Relaxed crystal structures

SrCoMoN3 (C2/m), relaxed in r2SCAN:
{"group": "C2/m", "cell": {"a": 19.678, "b": 3.439, "c": 9.804, "beta": 93.53}, "sites": [["Sr", "4i", 0.1824, 0, 0.099], ["Sr", "4i", 0.1827, 0, 0.5956], ["Co", "4i", 0.0296, 0, 0.1196], ["Co", "4i", 0.0313, 0, 0.6262], ["Mo", "4i", 0.4047, 0, 0.1535], ["Mo", "4i", 0.406, 0, 0.652], ["N", "4i", 0.0649, 0, 0.4276], ["N", "4i", 0.0667, 0, 0.9283], ["N", "4i", 0.3141, 0, 0.1045], ["N", "4i", 0.3145, 0, 0.6086], ["N", "4i", 0.41, 0, 0.3398], ["N", "4i", 0.4137, 0, 0.8381]]}

SrCoMoN3 (Cc), relaxed in r2SCAN:
{"group": "Cc", "cell": {"a": 10.427, "b": 5.8, "c": 5.563, "beta": 82.01}, "sites": [["Sr", "4a", 0, 0.2913, 0.98], ["Mo", "4a", 0.1911, 0.844, -0.0535], ["Co", "4a", 0.8252, 0.8121, 0.0094], ["N", "4a", 0.2281, 0.8585, 0.2824], ["N", "4a", 0.8001, 0.8968, 0.3398], ["N", "4a", 0.0196, 0.7568, 0.9547]]}

Sr2Mo2N5 (Pmm2), relaxed in r2SCAN:
{"group": "Pmm2", "cell": {"a": 3.522, "b": 7.743, "c": 5.079}, "sites": [["Sr", "1a", 0, 0, 0], ["Sr", "1b", 0, 0.5, 0.0669], ["Mo", "2h", 0.5, 0.2364, 0.5296], ["N", "1c", 0.5, 0, 0.627], ["N", "2g", 0, 0.3036, 0.6513], ["N", "2h", 0.5, 0.2509, 0.1814]]}

La2Mo2N5 (P4/mmm), relaxed in r2SCAN:
{"group": "P4/mmm", "cell": {"a": 4.016, "c": 7.573}, "sites": [["La", "1a", 0, 0, 0], ["La", "1b", 0, 0, 0.5], ["Mo", "2h", 0.5, 0.5, 0.2507], ["N", "1c", 0.5, 0.5, 0], ["N", "4i", 0, 0.5, 0.2721]]}

SrCoMoN3 (P-1), relaxed in r2SCAN:
{"group": "P-1", "cell": {"a": 3.237, "b": 6.58, "c": 8.56, "alpha": 108.97, "beta": 91.61, "gamma": 90.63}, "sites": [["Sr", "2i", 0.2364, 0.1212, 0.2981], ["Co", "2i", 0.193, 0.6772, 0.0168], ["Mo", "2i", 0.2706, 0.3593, 0.7097], ["N", "2i", 0.241, 0.7387, 0.4229], ["N", "2i", 0.2643, 0.6508, 0.7967], ["N", "2i", 0.2825, 0.2039, 0.8621]]}

SrCoMoN3 (P21), relaxed in r2SCAN:
{"group": "P2_1", "cell": {"a": 5.65, "b": 5.508, "c": 5.933, "beta": 114.13}, "sites": [["Sr", "2a", 0.0554, 0.98, 0.7287], ["Mo", "2a", 0.374, 0.012, 0.3461], ["Co", "2a", 0.6735, -0.0013, 1.0173], ["N", "2a", 0.4421, 0.3587, 0.3322], ["N", "2a", 0.5645, 0.3266, 0.8824], ["N", "2a", 0.0198, 0.997, 0.2667]]}

SrCoMoN3 (Pna21), relaxed in r2SCAN:
{"group": "Pna2_1", "cell": {"a": 5.987, "b": 10.34, "c": 5.396}, "sites": [["Sr", "4a", 0.3141, -0.0462, 0.98], ["Mo", "4a", 0.8919, 0.1964, 0.0057], ["Co", "4a", 0.809, 0.8525, -0.0157], ["N", "4a", 0.9293, 0.2418, 0.3368], ["N", "4a", 0.8159, 0.8121, 0.3429], ["N", "4a", 0.7616, 0.0338, 0.9838]]}

SrCoMoN3 (P21/m), relaxed in r2SCAN:
{"group": "P2_1/m", "cell": {"a": 47.191, "b": 3.528, "c": 5.085, "beta": 90.49}, "sites": [["Co", "2e", 0.0242, 0.25, 0.6638], ["Co", "2e", 0.0154, 0.25, 0.1392], ["N", "2e", 0.0189, 0.75, 0.7006], ["Co", "2e", 0.0458, 0.75, 0.423], ["Co", "2e", 0.049, 0.75, -0.0672], ["N", "2e", 0.0478, 0.25, 0.3479], ["Co", "2e", 0.0826, 0.25, 0.1896], ["N", "2e", 0.0982, 0.25, -0.16], ["N", "2e", 0.1063, 0.75, 0.3349], ["Mo", "2e", 0.1047, 0.75, 0.6888], ["Sr", "2e", 0.1478, 0.25, 0.1675], ["N", "2e", 0.1456, 0.75, 0.7897], ["Mo", "2e", 0.1836, 0.75, 0.7089], ["N", "2e", 0.1869, 0.75, 0.3606], ["N", "2e", 0.1954, 0.25, 0.8346], ["Sr", "2e", 0.2277, 0.25, 0.2542], ["N", "2e", 0.2602, 0.25, 0.8413], ["N", "2e", 0.2688, 0.75, 0.3734], ["Mo", "2e", 0.2713, 0.75, 0.7215], ["Sr", "2e", 0.3101, 0.25, 0.196], ["N", "2e", 0.3101, 0.75, 0.8227], ["Mo", "2e", 0.3487, 0.75, 0.7292], ["N", "2e", 0.3511, 0.75, 0.3813], ["N", "2e", 0.3602, 0.25, 0.8501], ["Sr", "2e", 0.3927, 0.25, 0.27], ["N", "2e", 0.4254, 0.25, 0.8515], ["N", "2e", 0.4333, 0.75, 0.3759], ["Mo", "2e", 0.438, 0.75, 0.7281], ["Sr", "2e", 0.4705, 0.25, 0.1996], ["N", "2e", 0.4753, 0.75, 0.8013]]}

SrCoMoN3 (P-1), relaxed in r2SCAN:
{"group": "P-1", "cell": {"a": 5.935, "b": 5.839, "c": 5.873, "alpha": 116.14, "beta": 99.33, "gamma": 88.55}, "sites": [["Sr", "2i", 0.7438, 0.2207, 0.4992], ["Mo", "2i", 0.1776, 0.1566, 0.1648], ["Co", "2i", 0.6804, 0.5186, 0.1516], ["N", "2i", 0.1459, 0.7828, -0.0743], ["N", "2i", 0.6255, 0.6325, -0.1168], ["N", "2i", 0.2211, 0.2172, 0.5032]]}

SrCoMoN3 (C2/m), relaxed in r2SCAN:
{"group": "C2/m", "cell": {"a": 5.881, "b": 10.192, "c": 6.027, "beta": 101.22}, "sites": [["Sr", "4g", 0, 0.3249, 0], ["Co", "4h", 0, 0.2304, 0.5], ["Mo", "4i", 0.1215, 0, 0.2174], ["N", "4i", 0.2103, 0, 0.9158], ["N", "8j", 0.24, 0.1634, 0.3257]]}

SrCoMoN3 (P21/c), relaxed in r2SCAN:
{"group": "P2_1/c", "cell": {"a": 5.799, "b": 5.463, "c": 12.338, "beta": 116.67}, "sites": [["Sr", "4e", 0.5547, 0.2811, 0.108], ["Mo", "4e", 0.1418, 0.8254, 0.083], ["Co", "4e", 0.1723, 0.3163, 0.2486], ["N", "4e", 0.1032, 0.1828, 0.0937], ["N", "4e", 0.0576, 0.6598, 0.1934], ["N", "4e", 0.4789, 0.7829, 0.1119]]}

SrCoMoN3 (P-1), relaxed in r2SCAN+rVV10:
{"group": "P-1", "cell": {"a": 5.924, "b": 5.801, "c": 5.744, "alpha": 114.78, "beta": 100.08, "gamma": 88.28}, "sites": [["Sr", "2i", 0.7439, 0.2259, 0.5009], ["Mo", "2i", 0.1782, 0.1562, 0.1678], ["Co", "2i", 0.6855, 0.5214, 0.146], ["N", "2i", 0.1436, 0.7819, 0.9418], ["N", "2i", 0.6119, 0.6358, 0.8704], ["N", "2i", 0.2098, 0.2181, 0.5111]]}

SrCoMoN3 (P21/c), relaxed in r2SCAN+rVV10:
{"group": "P2_1/n", "cell": {"a": 5.83, "b": 5.924, "c": 10.263, "beta": 88.74}, "sites": [["Sr", "4e", 0.9773, 0.6569, 0.2551], ["Mo", "4e", 0.0646, 0.1657, 0.0781], ["Co", "4e", 0.4451, 0.6581, 0.079], ["N", "4e", 0.8152, 0.1445, 0.9469], ["N", "4e", 0.3054, 0.364, 0.0475], ["N", "4e", 0.9503, 0.1934, 0.2451]]}

SrCoMoN3 (Cc), relaxed in r2SCAN+rVV10:
{"group": "Cc", "cell": {"a": 10.449, "b": 5.487, "c": 6.314, "beta": 102.62}, "sites": [["Sr", "4a", 0.25, 0.7317, 0.755], ["Mo", "4a", 0.0425, 0.8076, 0.0976], ["Co", "4a", 0.8953, 0.6893, 0.7415], ["N", "4a", 0.0151, 0.9749, 0.8192], ["N", "4a", 0.9204, 0.5443, 0.0323], ["N", "4a", 0.2124, 0.715, 0.1542]]}

SrCoMoN3 (P21/c), relaxed in r2SCAN+rVV10:
{"group": "P2_1/n", "cell": {"a": 6.01, "b": 5.543, "c": 10.524, "beta": 100.87}, "sites": [["Sr", "4e", 0.2302, 0.7455, 0.9659], ["Mo", "4e", 0.6677, 0.8251, 0.8165], ["Co", "4e", 0.3041, 0.738, 0.665], ["N", "4e", 0.3908, 0.9938, 0.7857], ["N", "4e", 0.6024, 0.5661, 0.6828], ["N", "4e", 0.7096, 0.7148, 0.9811]]}

SrCoMoN3 (P21), relaxed in r2SCAN+rVV10:
{"group": "P2_1", "cell": {"a": 6.058, "b": 5.544, "c": 5.539, "beta": 110.72}, "sites": [["Sr", "2a", 0.2324, 0.745, 0.4237], ["Mo", "2a", 0.6511, 0.8221, 0.1259], ["Co", "2a", 0.8616, 0.7203, 0.8228], ["N", "2a", 0.8899, 0.9863, 0.0487], ["N", "2a", 0.578, 0.5606, 0.865], ["N", "2a", 0.7769, 0.7179, 0.4552]]}

SrCoMoN3 (P21/c), relaxed in r2SCAN:
{"group": "P2_1/n", "cell": {"a": 6.047, "b": 5.582, "c": 10.565, "beta": 100.85}, "sites": [["Sr", "4e", 0.2291, 0.7417, 0.9651], ["Mo", "4e", 0.6658, 0.8284, 0.8171], ["Co", "4e", 0.3066, 0.7336, 0.6649], ["N", "4e", 0.3867, 0.9884, 0.7859], ["N", "4e", 0.6092, 0.571, 0.6838], ["N", "4e", 0.7106, 0.7177, 0.981]]}

SrCoMoN3 (P21/c), relaxed in r2SCAN:
{"group": "P2_1/c", "cell": {"a": 5.923, "b": 12.739, "c": 9.164, "beta": 93.16}, "sites": [["Sr", "4e", 0.0022, 0.2188, 0.364], ["Sr", "4e", 0.438, 0.1365, 0.5998], ["Co", "4e", 0.2257, 0.0338, 0.9727], ["Co", "4e", 0.4006, 0.6409, 0.5649], ["Mo", "4e", 0.0591, 0.5388, 0.7603], ["Mo", "4e", 0.4981, 0.1127, 0.2258], ["N", "4e", 0.0155, 0.6517, 0.8663], ["N", "4e", 0.1035, 0.5917, 0.5685], ["N", "4e", 0.2212, 0.5352, 0.2615], ["N", "4e", 0.298, 0.045, 0.3574], ["N", "4e", 0.3508, 0.1636, 0.0474], ["N", "4e", 0.4378, 0.7329, 0.1764]]}

SrCuMoN3 (P21/c), no spin, relaxed in r2SCAN:
{"group": "P2_1/c", "cell": {"a": 5.9, "b": 12.797, "c": 9.696, "beta": 95.57}, "sites": [["Sr", "4e", 0.0038, 0.2265, 0.3762], ["Sr", "4e", 0.4407, 0.128, 0.6076], ["Cu", "4e", 0.2019, 0.0518, 1.0249], ["Cu", "4e", 0.3895, 0.6365, 0.5388], ["Mo", "4e", 0.044, 0.533, 0.7709], ["Mo", "4e", 0.4945, 0.1236, 0.2381], ["N", "4e", 0.0082, 0.6497, 0.8655], ["N", "4e", 0.1067, 0.5809, 0.5959], ["N", "4e", 0.2327, 0.5427, 0.229], ["N", "4e", 0.2878, 0.053, 0.3565], ["N", "4e", 0.3673, 0.1752, 0.0633], ["N", "4e", 0.4418, 0.7437, 0.1762]]}

SrCuMoN3 (P21/c), no spin, relaxed in r2SCAN:
{"group": "P2_1/n", "cell": {"a": 6.451, "b": 5.462, "c": 10.548, "beta": 103.38}, "sites": [["Sr", "4e", 0.2145, 0.7574, 0.951], ["Mo", "4e", 0.6362, 0.8111, 0.8034], ["Cu", "4e", 0.1891, 0.7458, 0.644], ["N", "4e", 0.3807, 0.9757, 0.7598], ["N", "4e", 0.6433, 0.5549, 0.6772], ["N", "4e", 0.6638, 0.6928, 0.9655]]}
